Relaxed structures: P-6m2 NbN(10-10) on Ia-3 Lu2O3(110)

9 cells of NbN(10-10) on 1 of Lu2O3(110), with [1-21-9] along [1-1-1]; the film is strained by +0.3% and −3.0% in the plane and +0.7% along its normal. The learned potential PET-MAD placed the film on the substrate, for up to three pairs of terminations. DFT then relaxed up to 6 Å on each side of the interface, with the rest of the substrate held and the rest of the film rigid, and the same atoms of each slab alone.

The strained slab of P-6m2 NbN(10-10) alone (45 N and 45 Nb atoms), relaxed in r2SCAN+rVV10:
90
Lattice="8.8676 0 0 -2.9559 8.3605 0 0 0 24" pbc="T T F"
N 6.362 0.266 6.527
N 0.121 1.195 6.527
N 2.749 2.124 6.527
N 5.376 3.053 6.527
N -0.864 3.982 6.527
N 1.763 4.911 6.526
N 4.391 5.84 6.527
N -1.849 6.769 6.527
N 0.778 7.698 6.527
Nb 1.928 0.267 7.143
Nb 4.555 1.196 7.144
Nb 7.183 2.125 7.144
Nb 0.942 3.054 7.143
Nb 3.57 3.983 7.143
Nb 6.197 4.912 7.143
Nb -0.043 5.84 7.143
Nb 2.585 6.769 7.143
Nb 5.212 7.698 7.143
N 3.241 0.732 8.905
N 5.869 1.661 8.905
N -0.371 2.59 8.905
N 2.256 3.519 8.905
N 4.883 4.448 8.905
N -1.357 5.377 8.905
N 1.271 6.306 8.905
N 3.898 7.235 8.905
N -2.342 8.164 8.905
Nb 7.675 0.732 9.763
Nb 1.435 1.661 9.763
Nb 4.063 2.59 9.763
Nb 6.69 3.519 9.763
Nb 0.45 4.448 9.763
Nb 3.077 5.377 9.763
Nb 5.705 6.306 9.763
Nb -0.535 7.234 9.763
Nb 2.092 8.163 9.763
N 6.361 0.27 11.489
N 0.121 1.199 11.489
N 2.748 2.128 11.489
N 5.376 3.057 11.489
N -0.865 3.986 11.489
N 1.763 4.915 11.489
N 4.39 5.843 11.489
N -1.85 6.772 11.489
N 0.778 7.701 11.489
Nb 1.927 0.27 12.345
Nb 4.555 1.199 12.345
Nb 7.182 2.128 12.345
Nb 0.942 3.057 12.345
Nb 3.569 3.986 12.345
Nb 6.197 4.915 12.345
Nb -0.044 5.843 12.345
Nb 2.584 6.772 12.345
Nb 5.211 7.701 12.345
N 3.24 0.734 14.061
N 5.867 1.663 14.061
N -0.373 2.592 14.061
N 2.254 3.521 14.061
N 4.882 4.45 14.061
N -1.359 5.379 14.061
N 1.269 6.308 14.061
N 3.896 7.237 14.061
N -2.344 8.166 14.061
Nb 7.674 0.734 14.924
Nb 1.434 1.663 14.924
Nb 4.062 2.591 14.924
Nb 6.689 3.52 14.924
Nb 0.449 4.449 14.924
Nb 3.076 5.378 14.924
Nb 5.704 6.307 14.924
Nb -0.536 7.236 14.924
Nb 2.091 8.165 14.924
N 6.36 0.268 16.619
N 0.12 1.197 16.619
N 2.747 2.126 16.619
N 5.375 3.055 16.619
N -0.866 3.983 16.619
N 1.762 4.912 16.619
N 4.389 5.841 16.619
N -1.851 6.77 16.619
N 0.777 7.699 16.619
Nb 1.929 0.27 17.478
Nb 4.557 1.199 17.478
Nb 7.184 2.128 17.478
Nb 0.944 3.057 17.478
Nb 3.571 3.986 17.478
Nb 6.199 4.915 17.478
Nb -0.041 5.844 17.478
Nb 2.586 6.772 17.478
Nb 5.213 7.702 17.478

The interface (40 Lu, 45 N, 45 Nb and 60 O atoms), relaxed in r2SCAN+rVV10:
190
Lattice="8.8676 0 0 -2.9559 8.3605 0 0 0 43.2" pbc="T T F"
O 4.967 0.748 6.609
O 5.231 7.742 6.61
Lu 1.667 4.94 6.682
O 3.803 4.956 6.687
O -0.438 5.33 6.777
Lu 4.214 2.812 6.874
Lu -1.708 7.018 6.894
O 1.951 2.932 6.95
O 6.278 3.157 7.001
Lu 7.052 1.133 7.054
Lu 4.241 6.384 8.188
O -0.742 8.266 8.219
O 1.949 6.173 8.348
Lu -1.437 4.136 8.439
O -0.464 2.188 8.504
Lu 1.444 8.334 8.522
O 6.373 6.112 8.617
Lu 1.635 1.945 8.82
O 6.568 0.085 8.879
O 3.904 2.103 8.864
O 6.369 3.146 10.229
O 3.954 5.439 10.202
Lu -1.287 7.152 10.181
O -0.446 5.077 10.322
Lu 7.564 1.327 10.392
Lu 1.678 5.506 10.414
O 1.973 3.367 10.482
O 0.82 0.745 10.579
Lu 4.249 3.291 10.63
O 0.807 7.6 10.565
O 3.788 8.356 11.903
Lu 7.194 4.319 11.983
O -2.252 6.504 11.988
O 3.659 1.77 12.138
Lu 1.478 2.09 12.223
Lu 4.434 6.27 12.223
O -0.704 2.41 12.308
O 5.079 4.185 12.543
O 2.252 6.037 12.458
Lu 1.674 8.222 12.463
Lu 7.586 0.906 13.793
O 2.123 3.41 13.869
O -0.832 4.946 13.877
O 0.971 0.819 13.954
Lu 4.238 2.858 14.033
Lu -1.674 7.038 14.033
O 0.449 7.459 14.112
O 5.463 1.048 14.197
O 4.941 7.134 14.189
Lu 1.282 5.364 14.273
O 5.208 4.094 15.524
O 7.896 2.046 15.608
Lu 1.282 2.229 15.603
Lu 4.434 0 15.843
Lu -1.478 4.18 15.843
O 2.507 6.411 15.758
O 3.405 1.95 15.928
Lu 4.63 6.132 16.083
O -1.985 6.315 16.078
O 0.703 4.267 16.163
Lu 4.63 2.997 17.413
O 0.971 1.226 17.497
O 0.449 7.312 17.489
O 5.463 0.901 17.574
Lu 7.586 1.322 17.653
Lu 1.674 5.503 17.653
O 4.941 7.541 17.732
O 6.744 3.414 17.809
O 3.788 4.951 17.817
Lu -1.674 7.454 17.893
O 0.812 4.174 19.122
Lu 4.218 0.138 19.247
O 3.671 2.312 19.218
Lu 1.469 2.074 19.437
O 6.619 5.952 19.409
Lu 4.443 6.288 19.452
O 2.264 6.609 19.524
O 8.136 1.84 19.7
Lu -1.28 4.034 19.711
O -0.852 8.353 19.759
Lu 1.719 5.08 20.999
O 3.955 5.011 21.132
Lu 4.236 2.904 21.24
O 5.044 7.585 21.187
O 4.994 0.791 21.255
O 2.009 2.941 21.336
Lu -1.669 7.002 21.341
O 6.368 3.284 21.405
Lu 7.177 1.217 21.548
O -0.399 5.208 21.462
O 2.338 0.014 22.599
O 2.095 6.284 22.676
O -0.383 2.287 22.794
Lu 4.306 6.392 22.808
Lu -1.363 4.203 23.049
O 6.311 5.902 23.014
Lu 1.605 1.85 23.115
Lu 1.438 8.127 23.089
O 3.646 2.775 23.345
O 6.57 0.114 23.433
Nb 3.615 3.103 25.209
Nb 6.584 0.254 25.378
N 2.017 1.634 25.447
N 5.029 1.63 25.501
N -0.882 4.401 25.481
N 5.046 4.456 25.526
N 8.014 1.684 25.598
N 2.097 4.45 25.557
N 5.04 7.162 25.555
N -0.849 7.261 25.638
N 2.023 7.266 25.561
Nb 6.524 5.824 26.213
Nb 0.585 5.865 26.245
Nb 0.58 0.25 26.257
Nb 6.486 2.986 26.324
Nb 0.604 3.051 26.262
Nb 3.534 0.331 26.354
Nb 3.536 5.83 26.365
N 0.605 1.658 27.987
N 0.606 4.44 27.972
N 6.498 4.43 27.977
N -2.371 7.235 27.983
N 0.608 7.252 28.006
N 3.562 1.591 28.092
N 6.507 1.722 28.073
N 3.556 4.518 28.083
N 3.554 7.166 28.076
Nb 7.967 0.267 28.839
Nb 2.111 3.053 28.837
Nb -0.883 5.838 28.84
Nb 2.078 0.262 28.867
Nb 5.061 0.268 28.863
Nb -0.879 3.054 28.855
Nb 5.017 3.054 28.851
Nb 2.086 5.84 28.877
Nb 5.023 5.841 28.871
N 2.078 1.66 30.568
N 5.033 1.66 30.568
N 7.989 1.66 30.568
N -0.878 4.447 30.568
N 2.078 4.447 30.568
N 5.033 4.447 30.568
N -0.878 7.234 30.568
N 2.077 7.234 30.568
N 5.033 7.234 30.568
Nb 0.599 0.266 31.424
Nb 3.555 0.266 31.424
Nb 6.511 0.266 31.424
Nb 0.599 3.053 31.424
Nb 3.555 3.053 31.424
Nb 6.511 3.053 31.424
Nb 0.6 5.84 31.424
Nb 3.555 5.84 31.424
Nb 6.511 5.84 31.424
N 0.6 1.659 33.14
N 3.556 1.659 33.14
N 6.512 1.659 33.14
N 0.6 4.445 33.14
N 3.556 4.445 33.14
N 6.512 4.445 33.14
N -2.356 7.232 33.14
N 0.6 7.232 33.14
N 3.556 7.232 33.14
Nb 2.077 0.266 34.003
Nb 5.033 0.266 34.003
Nb 7.989 0.266 34.003
Nb -0.879 3.053 34.003
Nb 2.077 3.053 34.003
Nb 5.033 3.053 34.003
Nb -0.879 5.84 34.003
Nb 2.077 5.84 34.003
Nb 5.033 5.84 34.003
N 2.076 1.658 35.697
N 5.032 1.658 35.697
N 7.988 1.658 35.697
N -0.88 4.445 35.697
N 2.076 4.445 35.697
N 5.032 4.445 35.697
N -0.88 7.232 35.697
N 2.076 7.232 35.697
N 5.032 7.232 35.697
Nb 0.599 0.268 36.557
Nb 3.555 0.268 36.557
Nb 6.511 0.268 36.557
Nb 0.599 3.055 36.557
Nb 3.555 3.055 36.557
Nb 6.511 3.055 36.557
Nb 0.599 5.842 36.557
Nb 3.555 5.842 36.557
Nb 6.511 5.842 36.557
